Relaxed structures: ZrW2O8

In ZrW2O8, one O atom in 32 (site 4 of 6) was replaced by F, Cl or Se. All runs used one cell of 44 atoms, in which the atoms and the lattice relaxed.

F substituting for O (site 4 of 6) in ZrW2O8 (Pmn21), 1 in 32, spin-polarized, relaxed in HSE06:
44
Lattice="5.9204 7.3151 -0.0212 5.9204 -7.3151 0.0212 -5.9204 0.0267 -9.2182" pbc="T T T"
Zr 0 1.77 -9.156
O -1.439 -4.216 -8.58
O 1.439 -4.216 -8.58
O -1.44 3.101 -8.563
O 1.44 3.101 -8.563
W 2.972 3.444 -7.67
W 2.949 -3.871 -7.649
O 5.92 0.965 -7.264
O 0 0.965 -7.223
O 2.992 2.162 -6.551
O 2.972 4.876 -6.557
O 2.929 -5.153 -6.53
O 2.949 -2.439 -6.536
W 0 0.622 -5.474
W 5.92 0.595 -5.535
O 4.504 -0.375 -5.123
O 7.337 -0.375 -5.123
O -1.443 -0.333 -5.062
O 1.443 -0.333 -5.062
Zr 2.924 -1.764 -4.596
O 0 2.092 -4.567
O 5.92 2.076 -4.56
Zr 2.997 5.551 -4.617
O 1.521 -3.04 -4.012
O 4.41 -3.043 -3.967
O 1.51 4.272 -3.988
O 4.399 4.275 -4.033
W 5.92 3.625 -3.233
W 5.92 -3.372 -3.042
O 3 -0.899 -2.648
O 8.841 -0.899 -2.648
F 5.92 5.127 -2.047
O 5.92 -4.791 -1.891
O 5.92 -2.073 -1.943
O 5.92 2.458 -1.876
W 2.968 -0.585 -0.901
W 8.873 -0.585 -0.901
O 1.517 0.373 -0.496
O 10.324 0.373 -0.496
O 4.391 0.385 -0.437
O 7.45 0.385 -0.437
Zr 5.92 -5.553 -0.016
O 2.955 -2.067 -0.01
O 8.886 -2.067 -0.01

F substituting for O (site 4 of 6) in ZrW2O8 (Pmn21), 1 in 32, spin-polarized, relaxed in PBEsol:
44
Lattice="5.9301 7.3005 -0.0088 5.9301 -7.3005 0.0088 -5.9301 0.011 -9.2026" pbc="T T T"
O -2.968 -2.096 -9.185
O 2.968 -2.096 -9.185
Zr 0 1.756 -9.171
O -1.432 -4.23 -8.619
O 1.432 -4.23 -8.619
O -1.446 3.054 -8.516
O 1.446 3.054 -8.516
W 2.927 -3.883 -7.653
W 3.003 3.417 -7.661
O 5.93 0.999 -7.259
O 0 0.938 -7.22
O 2.859 -5.173 -6.515
O 2.916 -2.446 -6.523
O 3.071 2.127 -6.524
O 3.014 4.855 -6.532
W 0 0.627 -5.465
W 5.93 0.628 -5.519
O 4.496 -0.346 -5.099
O 7.364 -0.346 -5.099
O -1.451 -0.327 -5.03
O 1.451 -0.327 -5.03
Zr 2.97 -1.719 -4.618
O 0 2.129 -4.58
Zr 2.96 5.582 -4.627
O 5.93 2.119 -4.506
O 1.539 -3.035 -3.975
O 4.41 -3.035 -3.992
O 1.52 4.265 -4.001
O 4.391 4.265 -3.984
W 5.93 3.657 -3.266
W 5.93 -3.383 -3.07
O 3.004 -0.937 -2.64
O 8.857 -0.937 -2.64
F 5.93 5.11 -2.032
O 5.93 -4.82 -1.933
O 5.93 -2.085 -1.942
O 5.93 2.496 -1.859
W 2.98 -0.614 -0.886
W 8.88 -0.614 -0.886
O 1.515 0.34 -0.485
O 10.346 0.34 -0.485
O 4.408 0.366 -0.428
O 7.452 0.366 -0.428
Zr 5.93 -5.564 -0.049

F substituting for O (site 4 of 6) in ZrW2O8 (Pmn21), 1 in 32, spin-polarized, relaxed in r2SCAN:
44
Lattice="5.9248 7.3112 -0.0212 5.9248 -7.3112 0.0212 -5.9248 0.0267 -9.229" pbc="T T T"
Zr 0 1.758 -9.172
O -1.437 -4.221 -8.605
O 1.437 -4.221 -8.605
O -1.438 3.089 -8.561
O 1.438 3.089 -8.561
W 2.942 -3.877 -7.658
W 2.982 3.434 -7.68
O 5.925 0.981 -7.282
O 0 0.957 -7.234
O 2.935 -2.428 -6.557
O 2.99 4.883 -6.578
O 2.908 -5.161 -6.522
O 3.016 2.151 -6.543
W 0 0.645 -5.476
W 5.925 0.617 -5.546
O 4.504 -0.361 -5.125
O 7.346 -0.361 -5.125
O -1.449 -0.306 -5.049
O 1.449 -0.306 -5.049
Zr 2.933 -1.742 -4.614
O 0 2.138 -4.591
O 5.925 2.104 -4.56
Zr 2.992 5.569 -4.636
O 1.521 -3.025 -4.008
O 4.409 -3.033 -3.976
O 1.516 4.279 -3.997
O 4.404 4.286 -4.029
W 5.925 3.636 -3.238
W 5.925 -3.361 -3.049
O 3.009 -0.899 -2.655
O 8.84 -0.899 -2.655
F 5.925 5.126 -2.028
O 5.925 -4.799 -1.913
O 5.925 -2.06 -1.933
O 5.925 2.454 -1.881
W 2.973 -0.61 -0.899
W 8.877 -0.61 -0.899
O 1.513 0.345 -0.491
O 10.337 0.345 -0.491
O 4.398 0.363 -0.419
O 7.452 0.363 -0.419
Zr 5.925 -5.566 -0.032
O 2.957 -2.111 -0.023
O 8.893 -2.111 -0.023

Cl substituting for O (site 4 of 6) in ZrW2O8 (Pmn21), 1 in 32, spin-polarized, relaxed in HSE06:
44
Lattice="5.917 7.3395 -0.0121 5.917 -7.3395 0.0121 -5.917 0.0152 -9.2156" pbc="T T T"
O -2.964 -2.029 -9.202
O 2.964 -2.029 -9.202
Zr 0 1.753 -9.161
O -1.424 -4.207 -8.567
O 1.424 -4.207 -8.567
O -1.45 3.083 -8.589
O 1.45 3.083 -8.589
W 2.951 -3.891 -7.659
W 2.966 3.449 -7.671
O 5.917 0.93 -7.281
O 0 0.958 -7.227
O 2.929 -5.182 -6.55
O 2.988 2.157 -6.562
O 2.973 -2.472 -6.527
O 2.944 4.868 -6.539
W 5.917 0.564 -5.554
W 0 0.603 -5.48
O -1.442 -0.356 -5.072
O 1.442 -0.356 -5.072
O 4.5 -0.401 -5.137
O 7.334 -0.401 -5.137
Zr 2.921 -1.785 -4.594
O 0 2.07 -4.567
O 5.917 2.057 -4.596
Zr 2.996 5.555 -4.606
O 1.512 -3.076 -4.028
O 4.405 -3.071 -3.977
O 1.512 4.268 -3.989
O 4.405 4.264 -4.04
W 5.917 3.582 -3.25
W 5.917 -3.394 -3.053
O 3.015 -0.907 -2.654
O 8.819 -0.907 -2.654
O 5.917 -2.094 -1.958
O 5.917 -4.81 -1.902
O 5.917 2.392 -1.918
Cl 5.917 5.361 -1.718
W 2.962 -0.579 -0.905
W 8.872 -0.579 -0.905
O 1.558 0.447 -0.482
O 4.403 0.365 -0.451
O 7.431 0.365 -0.451
O 10.276 0.447 -0.482
Zr 5.917 -5.549 -0.02

Cl substituting for O (site 4 of 6) in ZrW2O8 (Pmn21), 1 in 32, spin-polarized, relaxed in PBEsol:
44
Lattice="5.9207 7.3244 -0.0039 5.9207 -7.3244 0.0039 -5.9207 0.0049 -9.2093" pbc="T T T"
O -2.978 -2.086 -9.176
O 2.978 -2.086 -9.176
Zr 0 1.729 -9.187
O -1.415 -4.21 -8.606
O 1.415 -4.21 -8.606
O -1.449 3.04 -8.565
O 1.449 3.04 -8.565
W 2.936 -3.898 -7.671
W 2.984 3.427 -7.675
O 5.921 0.969 -7.28
O 0 0.941 -7.231
O 2.874 -5.197 -6.545
O 2.949 -2.474 -6.524
O 3.047 2.127 -6.549
O 2.971 4.85 -6.528
W 0 0.615 -5.477
W 5.921 0.602 -5.543
O 4.491 -0.369 -5.115
O 7.351 -0.369 -5.115
O -1.451 -0.345 -5.053
O 1.451 -0.345 -5.053
Zr 2.955 -1.745 -4.618
O 0 2.109 -4.58
O 5.921 2.103 -4.554
Zr 2.965 5.58 -4.622
O 1.53 -3.058 -3.986
O 4.4 -3.061 -4.002
O 1.521 4.264 -4.006
O 4.39 4.267 -3.99
W 5.921 3.613 -3.273
W 5.921 -3.402 -3.08
O 3.011 -0.937 -2.651
O 8.831 -0.937 -2.651
O 5.921 -2.102 -1.957
O 5.921 -4.835 -1.94
O 5.921 2.416 -1.904
Cl 5.921 5.35 -1.698
W 2.959 -0.612 -0.893
W 8.882 -0.612 -0.893
O 1.549 0.419 -0.468
O 10.292 0.419 -0.468
O 4.41 0.334 -0.442
O 7.432 0.334 -0.442
Zr 5.921 -5.55 -0.049

Cl substituting for O (site 4 of 6) in ZrW2O8 (Pmn21), 1 in 32, spin-polarized, relaxed in r2SCAN:
44
Lattice="5.9214 7.3362 -0.0104 5.9214 -7.3362 0.0104 -5.9214 0.0131 -9.2283" pbc="T T T"
O -2.971 -2.07 -9.221
O 2.971 -2.07 -9.221
Zr 0 1.738 -9.183
O -1.418 -4.207 -8.586
O 1.418 -4.207 -8.586
O -1.451 3.07 -8.601
O 1.451 3.07 -8.601
W 2.949 -3.898 -7.672
W 2.973 3.438 -7.682
O 5.921 0.933 -7.302
O 0 0.955 -7.239
O 2.919 -5.194 -6.55
O 3.002 2.142 -6.561
O 2.951 4.871 -6.557
O 2.97 -2.465 -6.546
W 5.921 0.581 -5.566
W 0 0.625 -5.483
O 4.5 -0.387 -5.138
O 7.343 -0.387 -5.138
O -1.448 -0.332 -5.064
O 1.448 -0.332 -5.064
Zr 2.927 -1.767 -4.611
O 0 2.112 -4.588
O 5.921 2.086 -4.61
Zr 2.994 5.569 -4.621
O 1.513 -3.064 -4.028
O 4.404 -3.063 -3.986
O 1.518 4.273 -3.997
O 4.408 4.272 -4.039
W 5.921 3.588 -3.255
W 5.921 -3.384 -3.06
O 3.021 -0.909 -2.66
O 8.822 -0.909 -2.66
O 5.921 -4.818 -1.923
O 5.921 -2.081 -1.949
O 5.921 2.374 -1.931
Cl 5.921 5.354 -1.697
W 2.965 -0.601 -0.902
W 8.878 -0.601 -0.902
O 1.56 0.435 -0.473
O 10.282 0.435 -0.473
O 4.412 0.338 -0.437
O 7.43 0.338 -0.437
Zr 5.921 -5.555 -0.034

Se substituting for O (site 4 of 6) in ZrW2O8 (Pmn21), 1 in 32, relaxed in HSE06:
44
Lattice="5.9275 7.3366 0.0158 5.9275 -7.3366 -0.0158 -5.9275 -0.0199 -9.1821" pbc="T T T"
Zr 0 -5.546 -9.193
O -2.959 -2.022 -9.109
O 2.959 -2.022 -9.109
O -1.467 3.044 -8.597
O 1.467 3.044 -8.597
O -1.419 -4.209 -8.537
O 1.419 -4.209 -8.537
W 2.967 -3.937 -7.653
W 2.961 3.4 -7.637
O 0 0.927 -7.253
O 5.928 0.87 -7.267
O 2.96 -5.258 -6.582
O 2.968 2.079 -6.566
O 3.003 -2.55 -6.475
O 2.924 4.786 -6.46
W 5.928 0.55 -5.521
W 0 0.554 -5.513
O -1.437 -0.421 -5.101
O 1.437 -0.421 -5.101
O 4.492 -0.409 -5.081
O 7.363 -0.409 -5.081
O 5.928 2.047 -4.654
Zr 2.966 -1.775 -4.592
O 0 2.012 -4.587
Zr 2.961 5.561 -4.577
O 1.516 -3.124 -3.967
O 4.409 -3.106 -3.979
O 1.519 4.23 -3.964
O 4.412 4.213 -3.951
W 5.928 -3.427 -3.061
W 5.928 3.809 -3.081
O 2.98 -0.953 -2.641
O 8.875 -0.953 -2.641
O 5.928 -2.13 -1.965
O 5.928 2.353 -2
O 5.928 -4.845 -1.925
Se 5.928 5.432 -1.492
W 2.96 -0.569 -0.895
W 8.895 -0.569 -0.895
O 4.426 0.36 -0.508
O 7.429 0.36 -0.508
O 1.604 0.514 -0.453
O 10.251 0.514 -0.453
Zr 5.928 1.757 -0.033

Se substituting for O (site 4 of 6) in ZrW2O8 (Pmn21), 1 in 32, relaxed in PBEsol:
44
Lattice="5.9191 7.3149 0.0125 5.9191 -7.3149 -0.0125 -5.9191 -0.0158 -9.1897" pbc="T T T"
O -2.976 -2.069 -9.106
O 2.976 -2.069 -9.106
O -1.454 3.016 -8.628
O 1.454 3.016 -8.628
O -1.408 -4.189 -8.543
O 1.408 -4.189 -8.543
W 2.973 -3.92 -7.672
W 2.946 3.395 -7.659
O 0 0.937 -7.271
O 5.919 0.891 -7.272
O 2.964 -5.25 -6.582
O 2.956 2.065 -6.569
O 3.018 -2.528 -6.486
O 2.901 4.787 -6.474
W 0 0.587 -5.519
W 5.919 0.593 -5.516
O -1.442 -0.392 -5.1
O 1.442 -0.392 -5.1
O 4.479 -0.368 -5.064
O 7.36 -0.368 -5.064
O 5.919 2.113 -4.656
Zr 2.965 -1.751 -4.608
O 0 2.063 -4.592
Zr 2.954 5.564 -4.596
O 1.526 -3.089 -3.963
O 4.394 -3.084 -3.988
O 1.526 4.231 -3.976
O 4.393 4.226 -3.95
W 5.919 -3.423 -3.073
W 5.919 3.797 -3.093
O 2.958 -0.966 -2.647
O 8.881 -0.966 -2.647
O 5.919 -2.125 -1.95
O 5.919 2.322 -2.015
O 5.919 -4.855 -1.937
Se 5.919 5.414 -1.471
W 2.933 -0.604 -0.889
W 8.905 -0.604 -0.889
O 4.418 0.315 -0.504
O 7.42 0.315 -0.504
O 1.593 0.502 -0.428
O 10.246 0.502 -0.428
Zr 5.919 1.718 -0.058
Zr 5.919 -5.508 -0.016

Se substituting for O (site 4 of 6) in ZrW2O8 (Pmn21), 1 in 32, relaxed in r2SCAN:
44
Lattice="5.9365 7.3204 0.0166 5.9365 -7.3204 -0.0166 -5.9365 -0.0209 -9.1947" pbc="T T T"
O -2.966 -2.056 -9.121
O 2.966 -2.056 -9.121
O -1.474 3.026 -8.624
O 1.474 3.026 -8.624
O -1.409 -4.197 -8.537
O 1.409 -4.197 -8.537
W 2.972 -3.936 -7.664
W 2.964 3.384 -7.648
O 5.937 0.848 -7.286
O 0 0.934 -7.27
O 2.97 -5.266 -6.584
O 2.966 2.054 -6.568
O 3.021 -2.54 -6.49
O 2.916 4.781 -6.474
W 0 0.578 -5.521
W 5.937 0.572 -5.529
O -1.441 -0.4 -5.102
O 1.441 -0.4 -5.102
O 4.496 -0.381 -5.069
O 7.377 -0.381 -5.069
O 5.937 2.098 -4.693
Zr 2.971 -1.758 -4.604
O 0 2.05 -4.601
Zr 2.965 5.562 -4.588
O 1.525 -3.112 -3.978
O 4.413 -3.093 -3.984
O 1.524 4.227 -3.967
O 4.412 4.208 -3.961
W 5.937 -3.414 -3.064
W 5.937 3.796 -3.097
O 2.982 -0.954 -2.645
O 8.891 -0.954 -2.645
O 5.937 -2.115 -1.951
O 5.937 2.32 -2.03
O 5.937 -4.849 -1.938
Se 5.937 5.415 -1.484
W 2.965 -0.587 -0.89
W 8.908 -0.587 -0.89
O 4.444 0.331 -0.501
O 7.429 0.331 -0.501
O 1.618 0.512 -0.435
O 10.255 0.512 -0.435
Zr 5.937 -5.521 -0.016
Zr 5.937 1.745 -0.048
